Relaxed crystal structures

ThPt2In (P63/mmc), relaxed in r2SCAN:
{"group": "P6_3/mmc", "cell": {"a": 4.634, "c": 9.265}, "sites": [["Pt", "4f", "1/3", "2/3", 0.5883], ["Th", "2c", "1/3", "2/3", 0.25], ["In", "2a", 0, 0, 0]]}

ThRh2In (P63/mmc), relaxed in r2SCAN:
{"group": "P6_3/mmc", "cell": {"a": 4.549, "c": 9.073}, "sites": [["Rh", "4f", "1/3", "2/3", 0.5874], ["Th", "2c", "1/3", "2/3", 0.25], ["In", "2a", 0, 0, 0]]}

LuPt2In (P63/mmc), relaxed in r2SCAN:
{"group": "P6_3/mmc", "cell": {"a": 4.514, "c": 8.872}, "sites": [["Pt", "4f", "1/3", "2/3", 0.5923], ["Lu", "2c", "1/3", "2/3", 0.25], ["In", "2a", 0, 0, 0]]}

ScPt2In (P63/mmc), relaxed in r2SCAN:
{"group": "P6_3/mmc", "cell": {"a": 4.481, "c": 8.595}, "sites": [["Pt", "4f", "1/3", "2/3", 0.5917], ["Sc", "2c", "1/3", "2/3", 0.25], ["In", "2a", 0, 0, 0]]}

PaPt2In (P63/mmc), relaxed in r2SCAN:
{"group": "P6_3/mmc", "cell": {"a": 4.577, "c": 8.995}, "sites": [["Pt", "4f", "1/3", "2/3", 0.5912], ["Pa", "2c", "1/3", "2/3", 0.25], ["In", "2a", 0, 0, 0]]}

Pt2ZrIn (P63/mmc), relaxed in r2SCAN:
{"group": "P6_3/mmc", "cell": {"a": 4.48, "c": 8.623}, "sites": [["Pt", "4f", "1/3", "2/3", 0.5906], ["Zr", "2c", "1/3", "2/3", 0.25], ["In", "2a", 0, 0, 0]]}

PaPt2In (Amm2), relaxed in r2SCAN:
{"group": "Amm2", "cell": {"a": 4.353, "b": 3.697, "c": 10.251}, "sites": [["Pa", "2a", 0, 0, 0], ["Pt", "2a", 0, 0, 0.271], ["Pt", "2b", 0.5, 0, 0.4501], ["In", "2b", 0.5, 0, 0.7207]]}

PaPt2In (Pnma), relaxed in r2SCAN:
{"group": "Pnma", "cell": {"a": 6.783, "b": 6.893, "c": 7.115}, "sites": [["Pa", "4c", 0.001, 0.25, 0.1859], ["Pt", "8d", 0.218, 0.0429, 0.5535], ["In", "4c", 0.3856, 0.25, 0.8291]]}

PaPt2Ga (Pnma), no spin, relaxed in r2SCAN:
{"group": "Pnma", "cell": {"a": 7.434, "b": 6.91, "c": 5.795}, "sites": [["Pa", "4c", 0.0373, 0.25, 0.1624], ["Pt", "8d", 0.1955, 0.0467, 0.5724], ["Ga", "4c", 0.3972, 0.25, 0.8368]]}

PaPt2In (P21/m), relaxed in r2SCAN:
{"group": "P2_1/m", "cell": {"a": 5.925, "b": 4.309, "c": 7.1, "beta": 114.16}, "sites": [["Pa", "2e", 0.2245, 0.25, 0.4294], ["Pt", "2e", 0.6663, 0.25, 0.7978], ["Pt", "2e", 0.698, 0.25, 0.2774], ["In", "2e", 0.1983, 0.25, 0.9259]]}
